Relaxed structures from a DFT study of one NH3 molecule in amorphous SiO2 with one OH group to six Si (modelled as Si36O75H6)

They can include metastable forms, forms that only their symmetry keeps from distorting, and reference structures, such as a clean host or a free molecule. Many lattices were held, and may come from another functional. Learned potentials proposed many of the starting structures, and made any amorphous part.

A cell of the film with one added NH3 (9 H, 1 N, 75 O and 36 Si atoms), relaxed in r2SCAN+rVV10:
121
Lattice="12.0737 -0.1073 0.0112 -0.1102 12.2191 0.2477 0.0128 0.2441 11.6212" pbc="T T T"
O 5.623 4.133 0.233
O 10.505 4.132 0.249
Si 4.054 4.475 0.226
Si 11.975 3.486 0.326
Si 11.203 7.563 0.645
O 5.139 8.622 0.649
O 11.832 1.934 0.701
O 7.64 2.501 0.655
O 2.595 9.22 0.781
O 5.71 0.684 0.93
Si 7.311 0.932 0.886
Si 7.102 4.005 0.86
O 7.74 8.399 0.922
O 10.343 8.81 1.21
O 0.789 4.353 1.459
O 10.371 -0.057 1.638
Si 3.985 9.203 1.605
O 3.439 4.303 1.707
O 3.243 0.741 1.83
H 0.058 5.963 1.844
O 11.758 6.752 1.942
Si 8.901 8.77 1.946
Si 4.693 0.05 2.016
Si 11.447 1.074 2.017
O 4.437 10.683 2.072
O 7.943 0.52 2.346
O 7.076 4.443 2.408
O 0.695 0.42 2.507
Si 2.041 4.112 2.501
O 8.541 10.223 2.527
Si 2.113 1.029 2.948
O 3.773 8.266 2.899
Si 9.054 11.704 2.854
O 1.956 2.631 3.119
O 8.94 7.663 3.127
H 0.726 7.789 3.106
O 10.848 2.063 3.157
O 5.269 0.409 3.479
O 1.861 5.22 3.63
O 1.19 8.424 3.684
Si 7.296 3.946 3.928
O 8.812 3.44 4.095
O 6.267 2.75 4.231
Si 2.723 8.299 4.151
O 2.508 0.32 4.329
O 9.606 11.694 4.383
Si 10.253 2.816 4.452
Si 9.515 7.659 4.642
Si 5.699 1.34 4.72
O 10.705 6.592 4.797
O 11.245 4.023 4.862
O 6.989 5.156 4.94
O 10.055 9.145 4.979
O 3.031 9.628 5.018
O 3.022 7.015 5.095
Si 2.273 5.58 5.179
Si 9.539 10.56 5.539
O 6.83 0.574 5.604
O 4.398 1.581 5.658
O 10.1 1.822 5.724
Si 11.375 5.418 5.682
O 8.314 7.313 5.663
O 5.456 10.482 5.662
Si 3.06 0.671 5.802
O 3.152 4.404 5.759
O 0.853 5.795 5.962
O 8.006 10.47 6.027
Si 7.268 6.188 6.147
Si 3.964 10.126 6.214
Si 6.658 11.27 6.393
O 1.892 1.476 6.544
H 3.85 4.318 6.489
O 5.87 6.868 6.578
O 3.363 11.514 6.806
O 10.437 10.896 6.853
O 10.571 5.339 7.089
H 0.333 10.357 7.108
Si 10.174 1.935 7.34
H 5.856 3.602 7.272
O 4.192 8.947 7.3
O 7.923 5.387 7.408
O 11.725 2.169 7.749
N 4.974 3.939 7.654
Si 5.317 7.863 7.733
O 1.031 10.406 7.776
Si 1.196 1.85 7.941
O 9.277 3.178 7.851
O 9.567 0.598 8.028
Si 9.329 4.792 7.961
O 6.479 11.242 8.023
H 4.587 3.175 8.206
O 6.649 8.653 8.235
H 5.201 4.704 8.289
Si 9.923 11.265 8.374
O 2.037 3.074 8.571
O 4.582 6.934 8.831
O 1.281 0.556 8.894
Si 7.141 10.038 8.904
O 8.744 10.275 8.859
Si 0.702 11.225 9.136
O 2.337 5.642 9.257
O 11.162 11.084 9.378
O 9.534 5.206 9.5
Si 2.065 4.129 9.774
Si 3.346 6.782 9.851
O 2.625 8.196 10.064
O 1.49 10.554 10.354
O 0.628 4.046 10.513
O 6.701 10.005 10.477
O 6.605 7.362 10.625
O 3.266 3.742 10.812
H 7.063 6.595 11.01
Si 9.598 5.445 11.082
Si 1.779 9.148 11.062
O 7.981 0.317 11.31
O 3.842 6.231 11.304
H 7.416 11.733 11.256
O 10.206 6.908 11.361
O 0.373 8.414 11.36
Si 6.545 8.71 11.495
O 8.086 5.284 11.674

A cell of the film with one added NH3 (9 H, 1 N, 75 O and 36 Si atoms), relaxed in r2SCAN+rVV10:
121
Lattice="12.0737 -0.1073 0.0112 -0.1102 12.2191 0.2477 0.0128 0.2441 11.6212" pbc="T T T"
O 8.133 5.073 0.113
O 5.67 4.175 0.218
Si 4.09 4.464 0.197
Si 12.011 3.437 0.345
O 10.557 4.114 0.262
O 11.844 1.887 0.713
Si 11.244 7.56 0.667
O 5.155 8.522 0.674
O 2.646 9.293 0.762
Si 7.368 0.997 0.937
O 7.675 2.59 0.852
Si 7.118 4.087 0.931
O 7.767 8.365 0.877
O 5.751 0.789 0.978
O 10.355 8.767 1.259
O 0.819 4.301 1.488
Si 4.034 9.215 1.587
O 3.469 4.224 1.668
O 3.265 0.667 1.836
H 0.107 5.934 1.833
O 11.821 6.727 1.943
Si 8.887 8.726 1.944
O 10.291 12.09 1.89
Si 4.753 0.046 2.005
Si 11.461 1.015 2.021
O 4.568 10.683 2
O 7.98 0.471 2.363
O 0.717 0.375 2.509
Si 2.093 4.047 2.499
O 7.02 4.58 2.463
O 8.536 10.171 2.546
O 3.762 8.329 2.906
Si 9.077 11.643 2.856
Si 2.14 0.967 2.953
O 2.006 2.573 3.13
O 8.891 7.617 3.127
H 0.72 7.808 3.087
O 10.859 2.004 3.162
O 5.273 0.354 3.502
O 1.968 5.143 3.65
O 1.168 8.447 3.674
Si 7.292 3.945 3.927
O 8.824 3.448 4.006
O 6.302 2.698 4.148
Si 2.702 8.34 4.141
O 2.509 0.276 4.35
Si 10.233 2.789 4.42
O 9.642 11.635 4.384
Si 9.46 7.608 4.643
Si 5.708 1.326 4.708
O 10.646 6.53 4.777
O 11.245 3.975 4.856
O 6.988 5.055 5.038
O 10.03 9.079 5
O 2.995 9.644 5.048
O 2.999 7.035 5.062
Si 2.253 5.615 5.187
Si 9.541 10.51 5.543
O 6.806 0.553 5.63
O 4.393 1.613 5.62
O 5.459 10.436 5.644
O 10.027 1.822 5.708
Si 11.335 5.377 5.665
O 8.27 7.26 5.67
Si 3.087 0.661 5.802
O 0.815 5.788 5.926
O 3.196 4.571 5.966
O 8.004 10.451 6.018
Si 7.24 6.136 6.202
Si 3.971 10.113 6.224
Si 6.65 11.233 6.379
O 1.926 1.484 6.55
O 5.834 6.815 6.594
H 2.867 4.059 6.716
O 3.426 11.527 6.824
O 10.428 10.85 6.865
O 10.563 5.291 7.089
H 0.302 10.435 7.108
Si 10.155 1.919 7.319
O 4.19 8.93 7.302
O 7.924 5.391 7.481
O 11.717 2.161 7.688
Si 5.311 7.835 7.739
O 1.035 10.539 7.732
Si 1.19 1.869 7.925
O 9.264 3.152 7.876
O 9.559 0.58 8.011
Si 9.328 4.774 7.992
O 6.464 11.202 8.01
O 6.665 8.621 8.187
Si 9.909 11.242 8.381
O 2.021 3.154 8.479
H 6.324 0.926 8.638
H 7.312 2.237 8.684
O 1.268 0.619 8.932
O 4.57 6.944 8.857
Si 7.125 9.997 8.909
O 8.728 10.263 8.872
Si 0.699 11.276 9.136
N 6.721 1.634 9.255
O 2.307 5.665 9.278
O 11.161 11.098 9.379
O 9.569 5.166 9.531
H 5.951 2.199 9.614
Si 2.096 4.133 9.76
Si 3.338 6.793 9.87
O 2.621 8.21 10.081
O 1.506 10.583 10.327
O 6.62 9.922 10.44
H 7.627 0.831 10.455
O 0.69 3.967 10.539
O 6.613 7.299 10.614
O 3.342 3.735 10.739
H 7.106 6.555 10.995
Si 9.648 5.435 11.11
Si 1.803 9.193 11.068
O 8.041 0.481 11.314
O 3.813 6.224 11.324
O 10.287 6.891 11.355
O 0.399 8.477 11.404
Si 6.544 8.657 11.476

A cell of the film with one added NH3 (9 H, 1 N, 75 O and 36 Si atoms), relaxed in r2SCAN+rVV10:
121
Lattice="12.0737 -0.1073 0.0112 -0.1102 12.2191 0.2477 0.0128 0.2441 11.6212" pbc="T T T"
O 10.605 4.103 0.247
Si -0.008 3.558 0.343
O 5.713 4.132 0.323
Si 4.151 4.455 0.252
O 5.209 8.57 0.638
O 11.915 1.898 0.727
Si 11.29 7.552 0.664
O 7.754 2.502 0.777
O 2.681 9.241 0.799
Si 7.37 0.946 0.949
Si 7.21 4.012 0.898
O 7.807 8.369 0.942
O 5.76 0.743 0.987
O 10.411 8.782 1.236
O 0.849 4.319 1.515
Si 4.083 9.193 1.6
O 3.495 4.254 1.714
O 3.281 0.656 1.863
H 0.139 5.946 1.861
O 10.301 12.152 1.894
Si 4.763 0.03 2.043
Si 11.498 1.048 2.039
O 11.872 6.748 1.955
Si 8.967 8.736 1.967
O 4.583 10.665 2.042
O 7.984 0.463 2.394
O 7.208 4.486 2.443
O 0.731 0.38 2.548
Si 2.117 4.059 2.531
O 8.611 10.188 2.55
O 3.859 8.277 2.909
Si 9.116 11.669 2.879
Si 2.159 0.969 2.981
O 2.031 2.577 3.145
O 8.996 7.633 3.148
H 0.809 7.821 3.098
O 10.9 2.052 3.167
O 5.308 0.36 3.523
O 1.99 5.143 3.694
O 1.271 8.452 3.683
Si 7.363 3.932 3.95
O 6.327 2.718 4.161
O 8.87 3.409 4.166
Si 2.802 8.322 4.151
O 2.54 0.279 4.374
O 9.7 11.661 4.396
Si 10.321 2.791 4.477
Si 5.752 1.339 4.726
Si 9.557 7.629 4.667
O 10.758 6.57 4.799
O 11.316 4 4.882
O 7.021 5.106 4.988
O 10.097 9.111 5.02
O 3.121 9.636 5.035
O 3.077 7.023 5.085
Si 2.317 5.611 5.224
O 6.868 0.589 5.641
O 4.436 1.615 5.636
Si 9.616 10.543 5.566
O 10.211 1.78 5.74
Si 11.411 5.4 5.697
O 8.36 7.266 5.679
O 5.55 10.465 5.703
Si 3.134 0.661 5.821
O 3.273 4.569 5.988
O 0.891 5.792 5.983
O 8.088 10.501 6.064
Si 7.308 6.149 6.183
Si 4.053 10.12 6.241
Si 6.732 11.284 6.432
O 1.979 1.486 6.574
O 5.923 6.86 6.6
H 2.949 4.026 6.718
O 3.472 11.522 6.831
O 10.525 10.875 6.876
O 10.612 5.328 7.099
H 0.392 10.416 7.127
O 4.256 8.937 7.324
Si 10.26 1.916 7.355
O 7.975 5.366 7.444
O 11.808 2.154 7.784
O 9.363 3.158 7.844
Si 5.386 7.853 7.759
O 1.118 10.492 7.764
O 9.644 0.584 8.047
Si 1.281 1.854 7.974
Si 9.377 4.771 7.987
O 6.569 11.253 8.063
O 6.719 8.659 8.241
H 6.664 3.147 8.431
Si 10.008 11.252 8.396
O 2.125 3.127 8.528
O 4.659 6.944 8.872
Si 7.224 10.03 8.927
O 8.832 10.262 8.886
O 1.386 0.586 8.954
Si 0.795 11.252 9.158
O 2.412 5.643 9.299
H 7.383 2.059 9.41
N 6.821 2.911 9.411
O 11.255 11.101 9.397
O 9.636 5.19 9.513
H 5.909 2.655 9.79
Si 2.181 4.121 9.797
Si 3.435 6.775 9.891
O 2.702 8.185 10.105
O 1.588 10.555 10.355
O 6.786 9.986 10.5
O 0.761 3.983 10.559
O 6.71 7.342 10.612
O 3.401 3.721 10.803
H 7.147 6.557 10.983
Si 9.691 5.423 11.093
Si 1.862 9.155 11.084
O 8.004 0.354 11.332
O 3.921 6.213 11.343
H 7.465 11.743 11.312
O 10.316 6.881 11.377
O 0.448 8.444 11.386
Si 6.627 8.675 11.499
O 8.19 5.283 11.704

A cell of the film with one added NH3 (9 H, 1 N, 75 O and 36 Si atoms), relaxed in r2SCAN+rVV10:
121
Lattice="12.0737 -0.1073 0.0112 -0.1102 12.2191 0.2477 0.0128 0.2441 11.6212" pbc="T T T"
O 5.588 4.156 0.165
Si 4.012 4.475 0.18
Si 11.945 3.481 0.338
O 10.517 4.217 0.381
Si 11.151 7.58 0.607
O 5.049 8.634 0.565
O 7.581 2.523 0.699
O 11.984 1.941 0.796
Si 7.045 4.038 0.847
O 2.527 9.313 0.773
Si 7.233 0.963 0.932
O 7.64 8.419 0.941
O 5.631 0.748 0.976
O 10.264 8.801 1.188
O 0.801 4.384 1.44
O 10.329 0.002 1.596
Si 3.938 9.232 1.561
O 3.435 4.235 1.671
H 0.043 5.986 1.783
O 3.154 0.675 1.853
O 11.75 6.779 1.891
Si 8.831 8.774 1.936
Si 4.634 0.05 2.039
Si 11.44 1.083 2.046
O 4.454 10.684 2.05
O 7.903 0.527 2.368
O 6.965 4.508 2.388
Si 2.036 4.083 2.474
O 8.514 10.243 2.502
O 0.616 0.376 2.628
O 3.721 8.287 2.849
Si 9.033 11.72 2.831
Si 2.053 1.001 2.989
O 10.794 2.105 3.119
O 1.915 2.611 3.116
O 8.855 7.666 3.116
H 0.694 7.85 3.06
O 5.201 0.403 3.506
O 1.923 5.174 3.636
O 1.149 8.464 3.668
Si 7.241 3.988 3.894
O 8.785 3.546 3.996
Si 2.689 8.34 4.112
O 6.272 2.737 4.169
O 9.631 11.683 4.343
O 2.478 0.327 4.376
Si 10.185 2.867 4.392
Si 9.431 7.65 4.629
Si 5.676 1.362 4.714
O 10.608 6.565 4.773
O 11.21 4.018 4.874
O 10.014 9.122 4.948
O 6.936 5.149 4.957
O 2.986 7.048 5.048
O 3.021 9.658 4.989
Si 2.219 5.636 5.171
Si 9.537 10.552 5.499
O 6.797 0.578 5.59
O 4.379 1.641 5.648
O 9.97 1.839 5.623
O 5.471 10.451 5.632
Si 11.308 5.427 5.673
O 8.238 7.32 5.66
Si 3.079 0.684 5.823
O 3.144 4.575 5.946
O 0.788 5.841 5.916
O 8.01 10.501 5.999
Si 7.215 6.175 6.17
Si 3.974 10.127 6.187
Si 6.648 11.272 6.369
O 1.927 1.495 6.589
O 5.814 6.84 6.602
H 2.822 4.102 6.724
O 10.444 10.864 6.817
O 3.423 11.53 6.799
O 10.553 5.345 7.103
H 0.288 10.543 7.092
Si 10.093 1.924 7.229
O 4.162 8.945 7.271
O 7.914 5.411 7.429
O 11.66 2.122 7.613
Si 5.27 7.854 7.739
O 1.012 10.645 7.729
O 9.239 3.174 7.789
O 9.472 0.575 7.884
Si 1.139 1.911 7.918
Si 9.306 4.785 7.97
O 6.468 11.235 7.997
O 6.611 8.645 8.224
Si 9.882 11.265 8.313
O 1.908 3.236 8.454
O 8.728 10.259 8.823
O 4.516 6.977 8.859
Si 7.12 10.029 8.88
O 1.209 0.699 8.979
Si 0.655 11.352 9.14
O 2.232 5.727 9.275
O 11.11 11.184 9.348
O 9.54 5.124 9.524
Si 1.985 4.198 9.751
H 10.922 1.704 9.894
H 9.326 2.062 9.877
Si 3.282 6.832 9.873
O 2.577 8.257 10.086
O 1.436 10.628 10.329
N 10.145 2.007 10.479
O 0.564 4.044 10.504
O 6.684 10.011 10.455
O 6.578 7.361 10.613
O 3.209 3.774 10.743
H 7.056 6.604 10.991
H 9.958 1.213 11.089
Si 9.594 5.422 11.102
Si 1.717 9.223 11.052
O 7.869 0.322 11.35
O 3.764 6.248 11.319
O 10.174 6.918 11.31
O 0.301 8.504 11.334
H 7.289 11.748 11.289
Si 6.487 8.715 11.468
O 8.069 5.285 11.674

A cell of the film with one added NH3 (9 H, 1 N, 75 O and 36 Si atoms), relaxed in r2SCAN+rVV10:
121
Lattice="11.9688 -0.2539 -0.1469 -0.2523 11.9555 0.0988 -0.1467 0.0987 11.6706" pbc="T T T"
O 10.86 9.976 -0.052
Si 11.299 1.604 -0.044
O 1.554 4.639 0.036
O 3.473 0.839 0.061
O 7.757 3.165 0.079
O 5.15 3.301 0.322
Si 8.033 4.763 0.314
O 0.912 1.599 0.37
Si -0.024 4.664 0.37
Si 4.97 9.145 0.363
O 6.599 5.47 0.578
O 4.872 10.761 0.658
Si 5.121 4.837 0.848
O 10.589 1.216 1.347
H 0.17 7.536 1.304
O 8.856 8.844 1.291
O 9.026 5.067 1.555
O 5.423 8.37 1.695
O 11.582 4.308 1.807
H 6.207 8.611 2.208
H 5.662 0.104 2.281
N 0.319 7.744 2.291
H 1.113 8.381 2.347
O 4.737 4.867 2.392
Si 10.814 0.193 2.581
O 5.408 0.99 2.573
Si 10.143 4.525 2.57
O 9.404 11.048 2.602
O 0.043 11.678 2.741
H 0.584 6.878 2.759
Si 9.149 9.445 2.776
O 2.835 0.366 2.908
H 11.062 8.205 2.985
O 9.541 3.177 3.244
Si 4.12 1.156 3.541
O 10.345 8.702 3.519
O 7.74 9.373 3.608
Si 1.368 11.46 3.63
O 3.847 2.736 3.738
Si 4.562 4.202 3.846
O 10.507 5.523 3.796
O 1.746 9.864 3.826
O 10.661 0.987 4.016
O 6.034 4.105 4.495
Si 10.131 2.428 4.555
O 3.595 5.222 4.641
O 1.023 5.592 4.891
O 1.33 0.077 5.015
O 4.373 0.467 5.003
Si 11.445 5.047 5.041
O 4.072 9.731 4.969
Si 2.55 9.214 5.111
Si 7.577 10.027 5.096
O 6.309 11.022 5.147
H 9.259 11.607 5.128
O 11.266 3.421 5.177
O 2.551 7.615 5.264
H 6.212 3.784 5.39
Si 2.475 6.001 5.467
O 8.904 10.817 5.555
Si 4.774 11.038 5.625
O 9.032 2.163 5.72
O 7.351 8.839 6.163
O 10.997 5.886 6.344
O 1.887 9.896 6.453
Si 0.985 11.263 6.523
O 11.436 10.563 6.619
O 2.646 5.541 7.024
Si 8.583 2.842 7.131
O 6.984 3.128 7.091
O 8.492 6.665 7.1
O 4.543 10.904 7.22
O 9.331 4.229 7.351
Si 9.791 5.756 7.413
Si 8.168 8.218 7.4
O 1.748 0.348 7.543
O 1.883 3.05 7.476
O 4.463 3.642 7.561
O 9.599 8.93 7.61
Si 2.965 4.198 7.885
Si 10.52 10.2 7.888
O 5.529 1.224 8.017
O 11.613 1.563 8.069
Si 5.743 2.809 8.095
Si 1.271 1.745 8.212
H 2.279 9.164 8.301
O 9.647 11.48 8.33
O 8.983 1.91 8.393
Si 5.094 11.64 8.539
O 7.286 8.394 8.743
Si 10.256 0.991 8.779
O 10.385 6.143 8.858
O 6.482 10.923 8.96
O 11.543 9.864 9.095
O 2.697 9.197 9.172
O 2.865 4.484 9.471
O 6.111 3.22 9.609
O 1.872 1.749 9.703
Si 6.947 9.601 9.769
O 4.127 11.597 9.838
O 2.06 6.825 10.187
O 10.521 0.892 10.376
Si 9.939 6.337 10.389
Si 2.264 8.392 10.495
O 8.258 10.047 10.606
O 8.6 5.469 10.668
O 9.651 7.873 10.719
Si 2.55 5.411 10.754
O 5.823 9.046 10.775
Si 0.032 10.199 10.783
O 1.061 11.407 10.994
Si 1.843 0.953 11.104
O 0.833 8.848 11.124
O 5.977 1.118 11.239
Si 6.196 2.713 11.151
O 11.004 3.265 11.217
Si 4.662 0.159 11.257
O 11.171 5.876 11.323
Si 9.323 9.237 11.503
O 3.864 5.695 11.639
O 3.374 8.673 11.629

A cell of the film with one added NH3 (9 H, 1 N, 75 O and 36 Si atoms), relaxed in r2SCAN+rVV10:
121
Lattice="11.9688 -0.2539 -0.1469 -0.2523 11.9555 0.0988 -0.1467 0.0987 11.6706" pbc="T T T"
Si 11.284 1.585 -0.097
O 1.531 4.638 0.037
O 3.978 5.573 0.035
O 10.878 9.889 -0.008
O 3.464 0.802 0.074
O 7.747 3.174 0.132
Si -0.051 4.652 0.336
Si 8.015 4.781 0.311
Si 5.013 9.131 0.282
O 0.892 1.583 0.353
O 5.146 3.296 0.386
O 6.577 5.478 0.59
O 4.873 10.725 0.634
Si 5.111 4.833 0.901
O 10.512 1.21 1.27
O 8.793 8.839 1.271
O 9.021 5.158 1.53
O 5.479 8.367 1.627
O 11.548 4.284 1.771
H 6.221 8.686 2.165
H 5.747 0.253 2.442
Si 10.801 0.237 2.533
Si 10.137 4.589 2.533
O 4.749 4.906 2.457
H 3.473 8.662 2.499
O 9.484 10.996 2.599
O 5.415 1.128 2.678
Si 9.076 9.444 2.75
O 0.062 11.833 2.695
H 2.191 7.688 2.792
O 2.816 0.547 2.963
O 9.475 3.289 3.239
N 3.046 8.064 3.206
H 3.695 7.284 3.339
O 10.229 8.624 3.522
O 7.646 9.455 3.549
Si 4.116 1.248 3.646
H 10.243 7.655 3.559
Si 1.347 11.598 3.639
O 10.565 5.63 3.726
O 1.706 10.02 3.752
O 10.58 1.054 3.94
O 3.884 2.829 3.917
Si 4.587 4.298 3.949
Si 10.086 2.489 4.509
O 6.068 4.256 4.586
O 3.63 5.371 4.7
Si 2.63 9.12 4.847
O 1.056 5.61 4.93
O 4.164 9.724 4.858
O 1.232 0.178 5.024
Si 11.466 5.095 5.005
O 4.346 0.461 5.058
O 11.239 3.478 5.104
Si 7.562 10.072 5.073
H 9.233 11.659 5.105
O 6.319 11.083 5.207
H 6.251 3.906 5.47
O 8.936 10.815 5.47
Si 2.47 6.037 5.606
O 2.508 7.643 5.613
Si 4.756 11.014 5.628
O 9.013 2.202 5.688
O 7.399 8.832 6.092
O 2.039 9.952 6.236
O 10.959 5.921 6.294
Si 1.067 11.212 6.453
O 11.548 10.428 6.628
Si 8.607 2.836 7.131
O 7.014 3.143 7.144
O 2.621 5.456 7.113
O 8.466 6.641 7.063
O 4.558 10.855 7.228
Si 8.198 8.213 7.341
O 9.373 4.213 7.362
Si 9.78 5.755 7.39
O 1.811 0.256 7.534
O 1.945 2.956 7.493
O 9.652 8.873 7.548
O 4.501 3.637 7.595
Si 2.985 4.118 7.941
Si 10.594 10.124 7.872
O 5.541 1.214 7.998
O 11.656 1.49 8.008
Si 5.768 2.791 8.129
Si 1.314 1.641 8.193
H 2.387 9.056 8.221
O 9.028 1.853 8.342
O 9.702 11.414 8.264
Si 5.108 11.63 8.522
Si 10.3 0.925 8.717
O 7.327 8.431 8.682
O 10.362 6.16 8.833
O 6.521 10.958 8.942
O 2.68 9.179 9.136
O 11.533 9.791 9.145
O 2.893 4.383 9.535
O 1.866 1.651 9.702
O 6.108 3.178 9.657
Si 7 9.627 9.718
O 4.157 11.596 9.835
O 2.115 6.772 10.133
O 10.551 0.849 10.319
Si 9.908 6.319 10.366
Si 2.288 8.343 10.449
O 8.569 5.438 10.636
O 8.298 10.065 10.582
O 9.586 7.841 10.714
O 5.871 9.046 10.709
Si 2.554 5.368 10.767
Si 0.051 10.121 10.822
Si 1.829 0.899 11.122
O 0.879 8.778 11.136
O 1.061 11.343 11.056
Si 6.189 2.703 11.209
O 10.997 3.248 11.166
Si 4.662 0.145 11.262
O 5.973 1.108 11.308
O 11.14 5.859 11.293
Si 9.316 9.214 11.496
O 3.427 8.62 11.571

A cell of the film with one added NH3 (9 H, 1 N, 75 O and 36 Si atoms), relaxed in r2SCAN+rVV10:
121
Lattice="11.9688 -0.2539 -0.1469 -0.2523 11.9555 0.0988 -0.1467 0.0987 11.6706" pbc="T T T"
Si 11.361 1.621 -0.053
O 1.56 4.69 0.04
O 10.84 9.95 -0.02
O 3.497 0.811 0.101
O 7.763 3.146 0.13
O 0.981 1.659 0.348
O 5.153 3.271 0.302
Si 8.017 4.745 0.342
Si -0.017 4.699 0.37
Si 4.99 9.127 0.37
O 6.583 5.442 0.644
O 4.896 10.736 0.694
Si 5.081 4.812 0.804
O 10.65 1.198 1.327
O 8.811 8.886 1.319
O 9.017 5.095 1.574
O 5.505 8.368 1.697
O 11.587 4.335 1.809
H 5.616 -0.013 2.261
O 4.564 4.874 2.307
H 6.165 8.787 2.271
Si 10.898 0.209 2.586
O 5.44 0.873 2.608
Si 10.159 4.555 2.565
O 9.474 11.071 2.647
O 0.085 11.626 2.711
Si 9.069 9.522 2.79
O 2.882 0.223 2.886
H 7.095 6.485 3.031
O 9.555 3.234 3.282
Si 4.116 1.086 3.518
H 10.328 7.75 3.508
O 3.784 2.66 3.602
O 10.196 8.704 3.609
O 7.639 9.534 3.597
Si 1.396 11.345 3.604
Si 4.491 4.119 3.743
O 10.505 5.623 3.765
O 1.75 9.747 3.804
O 10.827 1.082 3.967
N 7.272 6.259 4.011
H 8.275 6.346 4.17
H 6.536 4.74 4.327
O 5.946 3.926 4.383
Si 10.21 2.456 4.551
O 3.542 5.107 4.604
H 6.832 6.984 4.575
O 1.012 5.709 4.898
O 4.097 9.771 4.948
O 4.326 0.497 5.033
Si 11.449 5.138 5.033
Si 2.602 9.158 5.08
Si 7.541 10.124 5.126
O 1.101 11.924 5.087
O 11.286 3.517 5.167
O 2.724 7.57 5.253
O 6.289 11.111 5.287
Si 2.507 5.971 5.444
H 9.126 -0.068 5.493
O 8.886 10.923 5.52
O 9.149 2.092 5.736
Si 4.727 11.08 5.671
O 7.382 8.842 6.102
O 10.951 5.978 6.319
O 1.917 9.801 6.433
Si 1.028 11.177 6.508
O 11.483 10.488 6.647
O 2.654 5.499 6.997
Si 8.642 2.817 7.123
O 7.055 3.022 7.127
O 8.455 6.685 7.075
O 9.34 4.245 7.263
O 4.47 10.899 7.257
O 1.998 2.959 7.427
Si 9.757 5.776 7.397
Si 8.162 8.244 7.382
O 1.819 0.264 7.514
O 4.535 3.697 7.614
O 9.595 8.94 7.607
Si 3.002 4.168 7.862
Si 10.556 10.176 7.918
O 5.45 1.228 8.037
O 11.721 1.518 8.046
Si 5.786 2.797 8.094
Si 1.378 1.671 8.182
H 2.311 9.125 8.325
O 9.703 11.486 8.315
O 9.116 1.944 8.4
Si 5.055 11.644 8.56
O 7.266 8.432 8.708
Si 10.359 0.988 8.769
O 10.317 6.15 8.857
O 6.468 10.944 8.944
O 2.667 9.242 9.216
O 11.534 9.82 9.152
O 2.777 4.459 9.435
O 6.181 3.175 9.618
O 1.971 1.67 9.677
Si 6.938 9.625 9.757
O 4.132 11.563 9.886
O 2.058 6.842 10.148
O 10.619 0.888 10.364
Si 9.896 6.332 10.401
Si 2.264 8.394 10.524
O 8.249 10.062 10.603
Si 2.535 5.419 10.704
O 8.567 5.448 10.686
O 9.572 7.858 10.751
O 5.826 9.05 10.764
Si 0.033 10.178 10.841
O 1.036 11.41 11.044
Si 1.882 0.938 11.111
Si 6.221 2.683 11.16
O 11.025 3.281 11.227
O 0.853 8.845 11.194
Si 4.685 0.138 11.294
O 6.005 1.087 11.267
O 11.143 5.887 11.314
O 3.904 5.678 11.511
Si 9.294 9.241 11.518
O 3.405 8.633 11.643

A cell of the film with one added NH3 (9 H, 1 N, 75 O and 36 Si atoms), relaxed in r2SCAN+rVV10:
121
Lattice="11.9688 -0.2539 -0.1469 -0.2523 11.9555 0.0988 -0.1467 0.0987 11.6706" pbc="T T T"
Si 11.335 1.586 -0.045
O 10.783 9.959 -0.039
O 3.483 0.788 0.081
O 7.791 3.154 0.172
O 5.176 3.33 0.233
Si 0.029 4.676 0.338
Si 8.074 4.765 0.329
Si 4.918 9.07 0.325
O 0.939 1.573 0.385
O 6.64 5.475 0.578
O 4.922 10.676 0.567
Si 5.149 4.849 0.804
O 10.589 1.166 1.323
O 8.783 8.886 1.342
O 9.08 5.133 1.555
O 5.373 8.289 1.658
O 11.652 4.376 1.783
H 8.178 1.732 2.142
H 6.073 8.636 2.227
O 5.161 0.909 2.326
O 4.757 4.819 2.346
H 6.172 1.07 2.523
Si 10.85 0.187 2.596
Si 10.238 4.63 2.55
O 9.399 11.073 2.679
O -0.001 11.555 2.734
Si 9.048 9.5 2.819
O 2.731 0.285 2.856
N 7.598 1.335 2.878
H 8.039 0.482 3.209
O 9.639 3.307 3.273
Si 4.006 1.145 3.392
H 7.54 2.015 3.634
O 3.64 2.728 3.598
H 10.316 7.763 3.589
O 10.233 8.728 3.597
O 7.639 9.462 3.65
Si 1.331 11.337 3.614
Si 4.503 4.097 3.762
O 10.623 5.667 3.758
O 1.719 9.75 3.83
O 10.817 1.098 3.955
O 5.969 3.774 4.387
Si 10.262 2.496 4.538
O 3.696 5.183 4.641
O 4.349 0.566 4.898
O 1.127 5.654 4.908
O 4.061 9.823 4.95
Si 11.547 5.148 5.025
Si 2.585 9.181 5.108
O 1.063 11.929 5.099
O 11.348 3.528 5.17
Si 7.494 10.096 5.151
H 6.122 3.686 5.338
O 2.736 7.595 5.312
O 6.277 11.139 5.253
Si 2.598 5.986 5.479
O 8.848 10.913 5.502
H 9.055 -0.11 5.65
Si 4.702 11.159 5.604
O 9.156 2.173 5.703
O 7.286 8.869 6.176
O 11.06 5.995 6.313
O 1.881 9.817 6.457
Si 0.98 11.186 6.519
O 11.43 10.49 6.63
O 2.756 5.475 7.02
O 8.522 6.694 6.966
Si 8.68 2.893 7.102
O 7.08 3.164 7.057
O 4.413 11.05 7.195
O 9.429 4.284 7.273
Si 9.831 5.827 7.355
Si 8.133 8.21 7.375
O 1.747 0.284 7.526
O 1.989 2.979 7.486
O 4.564 3.573 7.597
O 9.527 8.975 7.62
Si 3.061 4.137 7.892
Si 10.493 10.21 7.901
O 5.765 1.189 8.018
O 11.671 1.573 8.042
Si 5.882 2.781 8.099
Si 1.327 1.69 8.208
H 2.266 9.162 8.29
O 9.647 11.538 8.268
O 9.069 1.985 8.38
Si 5.101 11.64 8.528
O 7.271 8.256 8.737
Si 10.313 1.022 8.758
O 10.338 6.243 8.822
O 6.406 10.747 8.88
O 11.472 9.887 9.136
O 2.624 9.231 9.187
O 2.937 4.452 9.469
O 6.28 3.197 9.605
O 1.884 1.661 9.712
Si 6.873 9.463 9.748
O 4.165 11.691 9.838
O 2.066 6.804 10.123
O 10.568 0.895 10.353
Si 9.94 6.327 10.379
Si 2.198 8.373 10.482
O 8.64 5.393 10.648
O 8.164 9.96 10.603
Si 2.591 5.413 10.72
O 5.745 8.876 10.724
O 9.584 7.819 10.817
Si -0.022 10.165 10.823
Si 1.859 0.888 11.129
O 0.751 8.785 11.103
O 1.03 11.351 11.061
Si 6.256 2.703 11.154
O 11.04 3.252 11.247
O 11.211 5.853 11.24
Si 4.707 0.152 11.305
O 6.027 1.116 11.274
Si 9.25 9.214 11.534
O 3.901 5.733 11.606
O 3.296 8.646 11.626
O 1.456 4.728 11.673
